Relaxed structures: P63/mmc Ti2InN(0001) on P-62m SrP(10-10)

12 cells of Ti2InN(0001) on 2 of SrP(10-10), with [11-20] along [0001]; the film is strained by +1.1% and −1.7% in the plane and +0.3% along its normal. The learned potential PET-MAD placed the film on the substrate, for up to three pairs of terminations. DFT then relaxed up to 6 Å on each side of the interface, with the rest of the substrate held and the rest of the film rigid, and the same atoms of each slab alone.

The interface (24 In, 24 N, 48 P, 48 Sr and 48 Ti atoms), relaxed in r2SCAN+rVV10:
192
Lattice="6.0269 0 0 0 16.1094 0 0 0 53.76" pbc="T T F"
Sr 3.014 5.834 7.05
Sr 3.014 13.889 7.05
P 1.116 8.027 7.242
P 4.909 8.034 7.241
P 1.116 16.081 7.242
P 4.909 16.089 7.241
Sr 0.001 2.644 7.338
Sr 0.001 10.699 7.338
Sr 3.013 1.116 9.443
P 1.879 4.026 9.366
P 4.147 4.023 9.365
Sr 3.013 9.171 9.443
P 1.879 12.08 9.366
P 4.147 12.077 9.365
Sr 6.025 6.464 9.52
Sr 6.025 14.519 9.52
Sr 0 2.801 11.584
Sr 0 10.855 11.584
P 1.154 0 11.785
P 4.873 0 11.785
P 1.154 8.055 11.785
P 4.873 8.055 11.785
Sr 3.013 5.479 11.975
Sr 3.013 13.534 11.975
Sr 3.013 1.452 13.92
Sr 3.013 9.507 13.92
P 1.154 4.027 14.11
P 4.873 4.027 14.11
P 1.154 12.082 14.11
P 4.873 12.082 14.11
Sr 0 6.828 14.311
Sr 0 14.883 14.311
P 1.892 0 16.435
P 4.135 0 16.435
Sr 0 2.453 16.435
Sr 3.013 5.151 16.435
P 1.892 8.055 16.435
P 4.135 8.055 16.435
Sr 0 10.508 16.435
Sr 3.013 13.205 16.435
Sr 0 6.828 18.56
Sr 0 14.883 18.56
P 1.154 4.027 18.761
P 4.873 4.027 18.761
P 1.154 12.082 18.761
P 4.873 12.082 18.761
Sr 3.013 1.452 18.95
Sr 3.013 9.507 18.95
Sr 3.013 5.479 20.896
Sr 3.013 13.534 20.896
P 1.154 0 21.086
P 4.873 0 21.086
P 1.154 8.055 21.086
P 4.873 8.055 21.086
Sr 0 2.801 21.286
Sr 0 10.855 21.286
Sr 3.013 1.123 23.411
P 1.892 4.027 23.411
P 4.135 4.027 23.411
Sr 0 6.481 23.411
Sr 3.013 9.178 23.411
P 1.892 12.082 23.411
P 4.135 12.082 23.411
Sr 0 14.535 23.411
Sr 0 2.801 25.535
Sr 0 10.855 25.535
P 1.154 0 25.736
P 4.873 0 25.736
P 1.154 8.055 25.736
P 4.873 8.055 25.736
Sr 3.013 5.479 25.926
Sr 3.013 13.534 25.926
Sr 3.013 1.452 27.872
Sr 3.013 9.507 27.872
P 1.154 4.027 28.061
P 4.873 4.027 28.061
Sr 0.001 6.793 28.146
P 1.154 12.082 28.061
P 4.873 12.082 28.061
Sr 0.001 14.874 28.188
P 1.884 7.996 30.139
P 4.15 7.997 30.138
P 1.88 16.075 30.23
P 4.15 16.076 30.23
Sr 3.016 5.192 30.404
Sr 0.004 10.557 30.527
Sr 3.017 13.217 30.452
Sr 0.001 2.559 30.557
Sr 0.005 6.803 32.22
Sr 0.003 14.752 32.307
Sr 3.018 9.393 32.416
Sr 3.015 1.516 32.483
P 1.483 4.254 33.091
P 4.554 4.262 33.081
P 1.51 11.949 33.135
P 4.543 11.948 33.136
Ti 3.034 5.399 34.926
Ti 0.02 10.848 34.964
Ti 1.528 2.756 35.143
Ti 4.539 2.755 35.134
Ti 0.021 5.367 35.053
Ti 3.034 10.918 35.077
Ti 1.523 13.582 35.109
Ti 4.543 13.581 35.112
Ti 0.02 0.087 35.215
Ti 3.035 0.077 35.244
Ti 1.525 8.135 35.19
Ti 4.541 8.136 35.19
N 0.02 1.899 36.249
N 1.536 4.55 36.245
N 4.531 4.549 36.242
N 0.02 7.212 36.236
N 3.034 7.227 36.221
N 1.527 9.965 36.193
N 4.54 9.965 36.193
N 0.02 12.619 36.174
N 3.033 12.635 36.204
N 3.034 1.901 36.284
N 1.52 15.319 36.315
N 4.548 15.319 36.315
Ti 1.538 6.337 37.314
Ti 4.53 6.337 37.314
Ti 0.02 9.075 37.319
Ti 3.034 9.075 37.328
Ti 1.515 11.717 37.321
Ti 4.552 11.717 37.322
Ti 1.522 1.009 37.38
Ti 4.545 1.01 37.379
Ti 0.019 3.672 37.362
Ti 3.035 3.683 37.352
Ti 0.02 14.388 37.372
Ti 3.034 14.382 37.369
In 0.021 0.073 39.733
In 3.034 0.073 39.733
In 1.528 2.758 39.733
In 4.541 2.758 39.733
In 0.021 5.443 39.733
In 3.034 5.443 39.733
In 1.528 8.127 39.733
In 4.541 8.127 39.733
In 0.021 10.812 39.733
In 3.034 10.812 39.733
In 1.528 13.497 39.733
In 4.541 13.497 39.733
Ti 1.525 0.966 42.091
Ti 4.538 0.966 42.091
Ti 0.018 3.651 42.091
Ti 3.032 3.651 42.091
Ti 1.525 6.336 42.091
Ti 4.538 6.336 42.091
Ti 0.018 9.021 42.091
Ti 3.032 9.021 42.091
Ti 1.525 11.705 42.091
Ti 4.538 11.705 42.091
Ti 0.018 14.39 42.091
Ti 3.032 14.39 42.091
N 0.017 1.866 43.198
N 3.03 1.866 43.198
N 1.524 4.551 43.198
N 4.537 4.551 43.198
N 0.017 7.236 43.198
N 3.03 7.236 43.198
N 1.524 9.921 43.198
N 4.537 9.921 43.198
N 0.017 12.605 43.198
N 3.03 12.605 43.198
N 1.524 15.29 43.198
N 4.537 15.29 43.198
Ti 0.018 0.078 44.31
Ti 3.031 0.078 44.31
Ti 1.524 2.763 44.31
Ti 4.538 2.763 44.31
Ti 0.018 5.447 44.31
Ti 3.031 5.447 44.31
Ti 1.524 8.132 44.31
Ti 4.538 8.132 44.31
Ti 0.018 10.817 44.31
Ti 3.031 10.817 44.31
Ti 1.524 13.502 44.31
Ti 4.538 13.502 44.31
In 1.52 0.961 46.763
In 4.533 0.961 46.763
In 0.013 3.646 46.763
In 3.026 3.646 46.763
In 1.52 6.331 46.763
In 4.533 6.331 46.763
In 0.013 9.016 46.763
In 3.026 9.016 46.763
In 1.52 11.7 46.763
In 4.533 11.7 46.763
In 0.013 14.385 46.763
In 3.026 14.385 46.763

The strained slab of P63/mmc Ti2InN(0001) alone (24 In, 24 N and 48 Ti atoms), relaxed in r2SCAN+rVV10:
96
Lattice="6.0269 0 0 0 16.1094 0 0 0 25.6" pbc="T T F"
Ti 0.029 0.121 6.962
Ti 3.043 0.121 6.962
Ti 1.536 2.806 6.962
Ti 4.55 2.806 6.962
Ti 0.029 5.491 6.962
Ti 3.043 5.491 6.962
Ti 1.536 8.176 6.962
Ti 4.55 8.176 6.962
Ti 0.029 10.861 6.962
Ti 3.043 10.861 6.962
Ti 1.536 13.546 6.962
Ti 4.55 13.546 6.962
N 0.029 1.91 8.061
N 3.043 1.91 8.061
N 1.536 4.595 8.061
N 4.55 4.595 8.061
N 0.029 7.28 8.061
N 3.043 7.28 8.061
N 1.536 9.965 8.061
N 4.55 9.965 8.061
N 0.029 12.65 8.061
N 3.043 12.65 8.061
N 1.536 15.335 8.061
N 4.55 15.335 8.061
Ti 1.536 1.014 9.173
Ti 4.55 1.014 9.173
Ti 0.029 3.699 9.173
Ti 3.043 3.699 9.173
Ti 1.536 6.384 9.173
Ti 4.55 6.384 9.173
Ti 0.029 9.069 9.173
Ti 3.043 9.069 9.173
Ti 1.536 11.754 9.173
Ti 4.55 11.754 9.173
Ti 0.029 14.438 9.173
Ti 3.043 14.438 9.173
In 0.03 0.107 11.563
In 3.044 0.107 11.563
In 1.537 2.792 11.563
In 4.551 2.792 11.563
In 0.03 5.477 11.563
In 3.044 5.477 11.563
In 1.537 8.162 11.563
In 4.551 8.162 11.563
In 0.03 10.847 11.563
In 3.044 10.847 11.563
In 1.537 13.532 11.563
In 4.551 13.532 11.563
Ti 1.534 1 13.921
Ti 4.548 1 13.921
Ti 0.028 3.685 13.921
Ti 3.041 3.685 13.921
Ti 1.534 6.37 13.921
Ti 4.548 6.37 13.921
Ti 0.028 9.055 13.921
Ti 3.041 9.055 13.921
Ti 1.534 11.74 13.921
Ti 4.548 11.74 13.921
Ti 0.028 14.425 13.921
Ti 3.041 14.425 13.921
N 0.026 1.9 15.028
N 3.04 1.9 15.028
N 1.533 4.585 15.028
N 4.547 4.585 15.028
N 0.026 7.27 15.028
N 3.04 7.27 15.028
N 1.533 9.955 15.028
N 4.547 9.955 15.028
N 0.026 12.64 15.028
N 3.04 12.64 15.028
N 1.533 15.325 15.028
N 4.547 15.325 15.028
Ti 0.027 0.112 16.14
Ti 3.04 0.112 16.14
Ti 1.534 2.797 16.14
Ti 4.547 2.797 16.14
Ti 0.027 5.482 16.14
Ti 3.04 5.482 16.14
Ti 1.534 8.167 16.14
Ti 4.547 8.167 16.14
Ti 0.027 10.852 16.14
Ti 3.04 10.852 16.14
Ti 1.534 13.537 16.14
Ti 4.547 13.537 16.14
In 1.529 0.995 18.593
In 4.542 0.995 18.593
In 0.022 3.68 18.593
In 3.036 3.68 18.593
In 1.529 6.365 18.593
In 4.542 6.365 18.593
In 0.022 9.05 18.593
In 3.036 9.05 18.593
In 1.529 11.735 18.593
In 4.542 11.735 18.593
In 0.022 14.42 18.593
In 3.036 14.42 18.593

The interface (24 In, 24 N, 48 P, 48 Sr and 48 Ti atoms), relaxed in r2SCAN+rVV10:
192
Lattice="6.0269 0 0 0 16.1094 0 0 0 53.76" pbc="T T F"
Sr 3.014 5.834 6.887
Sr 3.014 13.889 6.887
P 1.116 8.027 7.079
P 4.909 8.034 7.078
P 1.116 16.081 7.079
P 4.909 16.089 7.078
Sr 0.001 2.644 7.174
Sr 0.001 10.699 7.174
P 1.879 4.026 9.203
P 4.147 4.023 9.202
P 1.879 12.08 9.203
P 4.147 12.077 9.202
Sr 3.013 1.116 9.279
Sr 3.013 9.171 9.279
Sr 6.025 6.464 9.357
Sr 6.025 14.519 9.357
Sr 0 2.801 11.421
Sr 0 10.855 11.421
P 1.154 0 11.622
P 4.873 0 11.622
P 1.154 8.055 11.622
P 4.873 8.055 11.622
Sr 3.013 5.479 11.811
Sr 3.013 13.534 11.811
Sr 3.013 1.452 13.757
Sr 3.013 9.507 13.757
P 1.154 4.027 13.947
P 4.873 4.027 13.947
P 1.154 12.082 13.947
P 4.873 12.082 13.947
Sr 0 6.828 14.147
Sr 0 14.883 14.147
P 1.892 0 16.272
P 4.135 0 16.272
Sr 0 2.453 16.272
Sr 3.013 5.151 16.272
P 1.892 8.055 16.272
P 4.135 8.055 16.272
Sr 0 10.508 16.272
Sr 3.013 13.205 16.272
Sr 0 6.828 18.397
Sr 0 14.883 18.397
P 1.154 4.027 18.597
P 4.873 4.027 18.597
P 1.154 12.082 18.597
P 4.873 12.082 18.597
Sr 3.013 1.452 18.787
Sr 3.013 9.507 18.787
Sr 3.013 5.479 20.733
Sr 3.013 13.534 20.733
P 1.154 0 20.922
P 4.873 0 20.922
P 1.154 8.055 20.922
P 4.873 8.055 20.922
Sr 0 2.801 21.123
Sr 0 10.855 21.123
Sr 3.013 1.123 23.248
P 1.892 4.027 23.248
P 4.135 4.027 23.248
Sr 0 6.481 23.248
Sr 3.013 9.178 23.248
P 1.892 12.082 23.248
P 4.135 12.082 23.248
Sr 0 14.535 23.248
Sr 0 2.801 25.372
Sr 0 10.855 25.372
P 1.154 0 25.573
P 4.873 0 25.573
P 1.154 8.055 25.573
P 4.873 8.055 25.573
Sr 3.013 5.479 25.763
Sr 3.013 13.534 25.763
Sr 3.013 1.452 27.708
Sr 3.013 9.507 27.708
P 1.154 4.027 27.898
P 4.873 4.027 27.898
P 1.154 12.082 27.898
P 4.873 12.082 27.898
Sr 6.022 6.818 28.082
Sr 0.006 14.873 28.082
Sr 5.976 2.428 30.186
Sr 2.959 5.192 30.241
P 1.893 8.043 30.193
P 4.15 8.052 30.182
Sr 0.054 10.482 30.185
Sr 3.071 13.247 30.238
P 1.88 16.106 30.182
P 4.136 16.097 30.192
Sr 6.025 6.873 32.39
Sr 0.006 14.926 32.388
Sr 2.981 1.631 32.496
P 4.686 4.133 32.491
Sr 3.052 9.686 32.497
P 1.353 12.19 32.49
P 0.88 3.981 32.578
P 5.16 12.032 32.582
In 5.284 1.084 35.174
In 0.958 3.781 35.227
In 3.949 3.817 35.19
In 0.772 9.137 35.181
In 5.091 11.835 35.229
In 2.1 11.872 35.191
In 2.284 6.531 35.329
In 3.772 14.586 35.329
In 2.225 1.043 35.509
In 5.289 6.493 35.532
In 3.832 9.096 35.507
In 0.768 14.551 35.528
Ti 2.304 2.886 37.718
Ti 5.323 2.873 37.654
Ti 0.732 10.928 37.656
Ti 3.751 10.94 37.717
Ti 0.753 0.197 37.817
Ti 3.795 0.188 37.794
Ti 3.772 5.546 37.752
Ti 0.788 5.553 37.762
Ti 2.261 8.243 37.795
Ti 5.303 8.251 37.818
Ti 2.284 13.601 37.75
Ti 5.269 13.608 37.76
N 0.783 2.002 38.874
N 3.8 1.998 38.863
N 2.285 4.646 38.879
N 5.297 4.646 38.854
N 0.771 7.324 38.898
N 3.782 7.335 38.884
N 2.256 10.052 38.863
N 5.272 10.057 38.874
N 0.759 12.701 38.853
N 3.772 12.701 38.878
N 2.274 15.389 38.883
N 5.285 15.379 38.898
Ti 2.284 1.086 39.99
Ti 5.293 1.09 39.987
Ti 0.771 3.755 39.98
Ti 3.799 3.752 39.977
Ti 2.28 6.436 39.997
Ti 5.289 6.434 39.993
Ti 0.763 9.145 39.988
Ti 3.772 9.141 39.99
Ti 2.257 11.807 39.977
Ti 5.285 11.81 39.98
Ti 0.768 14.489 39.992
Ti 3.776 14.49 39.996
In 0.768 0.162 42.366
In 3.782 0.162 42.366
In 2.275 2.847 42.366
In 5.288 2.847 42.366
In 0.768 5.532 42.366
In 3.782 5.532 42.366
In 2.275 8.217 42.366
In 5.288 8.217 42.366
In 0.768 10.902 42.366
In 3.782 10.902 42.366
In 2.275 13.587 42.366
In 5.288 13.587 42.366
Ti 2.276 1.065 44.729
Ti 5.289 1.065 44.729
Ti 0.769 3.75 44.729
Ti 3.782 3.75 44.729
Ti 2.276 6.434 44.729
Ti 5.289 6.434 44.729
Ti 0.769 9.119 44.729
Ti 3.782 9.119 44.729
Ti 2.276 11.804 44.729
Ti 5.289 11.804 44.729
Ti 0.769 14.489 44.729
Ti 3.782 14.489 44.729
N 0.769 1.961 45.817
N 3.782 1.961 45.817
N 2.275 4.646 45.817
N 5.289 4.646 45.817
N 0.769 7.331 45.817
N 3.782 7.331 45.817
N 2.275 10.015 45.817
N 5.289 10.015 45.817
N 0.769 12.7 45.817
N 3.782 12.7 45.817
N 2.275 15.385 45.817
N 5.289 15.385 45.817
Ti 0.771 0.177 46.92
Ti 3.784 0.177 46.92
Ti 2.277 2.862 46.92
Ti 5.291 2.862 46.92
Ti 0.771 5.547 46.92
Ti 3.784 5.547 46.92
Ti 2.277 8.232 46.92
Ti 5.291 8.232 46.92
Ti 0.771 10.916 46.92
Ti 3.784 10.916 46.92
Ti 2.277 13.601 46.92
Ti 5.291 13.601 46.92

The strained slab of P63/mmc Ti2InN(0001) alone (24 In, 24 N and 48 Ti atoms), relaxed in r2SCAN+rVV10:
96
Lattice="6.0269 0 0 0 16.1094 0 0 0 25.6" pbc="T T F"
In 2.28 1.124 6.987
In 5.294 1.124 6.988
In 0.774 3.808 6.987
In 3.787 3.808 6.987
In 2.28 6.493 6.987
In 5.294 6.493 6.987
In 0.774 9.178 6.987
In 3.787 9.178 6.987
In 2.28 11.863 6.987
In 5.294 11.863 6.987
In 0.774 14.548 6.987
In 3.787 14.548 6.987
Ti 0.774 0.214 9.41
Ti 3.788 0.215 9.41
Ti 2.281 2.899 9.41
Ti 5.295 2.899 9.41
Ti 0.774 5.584 9.41
Ti 3.788 5.584 9.41
Ti 2.281 8.269 9.409
Ti 5.295 8.269 9.409
Ti 0.774 10.954 9.409
Ti 3.788 10.954 9.409
Ti 2.281 13.639 9.409
Ti 5.295 13.639 9.409
N 0.775 1.998 10.547
N 3.788 1.998 10.547
N 2.281 4.683 10.547
N 5.295 4.683 10.547
N 0.775 7.367 10.547
N 3.788 7.367 10.547
N 2.281 10.052 10.547
N 5.295 10.052 10.547
N 0.775 12.737 10.547
N 3.788 12.737 10.547
N 2.281 15.422 10.547
N 5.295 15.422 10.547
Ti 2.281 1.097 11.659
Ti 5.295 1.097 11.659
Ti 0.775 3.783 11.659
Ti 3.788 3.782 11.659
Ti 2.281 6.467 11.659
Ti 5.295 6.467 11.659
Ti 0.775 9.152 11.659
Ti 3.788 9.152 11.659
Ti 2.281 11.837 11.659
Ti 5.295 11.837 11.659
Ti 0.775 14.522 11.659
Ti 3.788 14.522 11.659
In 0.775 0.191 14.038
In 3.789 0.191 14.038
In 2.282 2.875 14.038
In 5.296 2.875 14.038
In 0.775 5.56 14.038
In 3.789 5.56 14.038
In 2.282 8.245 14.038
In 5.296 8.245 14.038
In 0.775 10.93 14.038
In 3.789 10.93 14.038
In 2.282 13.615 14.038
In 5.296 13.615 14.038
Ti 2.283 1.093 16.4
Ti 5.296 1.093 16.4
Ti 0.776 3.778 16.4
Ti 3.79 3.778 16.4
Ti 2.283 6.463 16.4
Ti 5.296 6.463 16.4
Ti 0.776 9.148 16.4
Ti 3.79 9.148 16.4
Ti 2.283 11.833 16.4
Ti 5.296 11.833 16.4
Ti 0.776 14.518 16.4
Ti 3.79 14.518 16.4
N 0.776 1.989 17.488
N 3.789 1.989 17.488
N 2.283 4.674 17.488
N 5.296 4.674 17.488
N 0.776 7.359 17.488
N 3.789 7.359 17.488
N 2.283 10.044 17.488
N 5.296 10.044 17.488
N 0.776 12.729 17.488
N 3.789 12.729 17.488
N 2.283 15.414 17.488
N 5.296 15.414 17.488
Ti 0.778 0.205 18.591
Ti 3.791 0.205 18.591
Ti 2.285 2.89 18.591
Ti 5.298 2.89 18.591
Ti 0.778 5.575 18.591
Ti 3.791 5.575 18.591
Ti 2.285 8.26 18.591
Ti 5.298 8.26 18.591
Ti 0.778 10.945 18.591
Ti 3.791 10.945 18.591
Ti 2.285 13.63 18.591
Ti 5.298 13.63 18.591
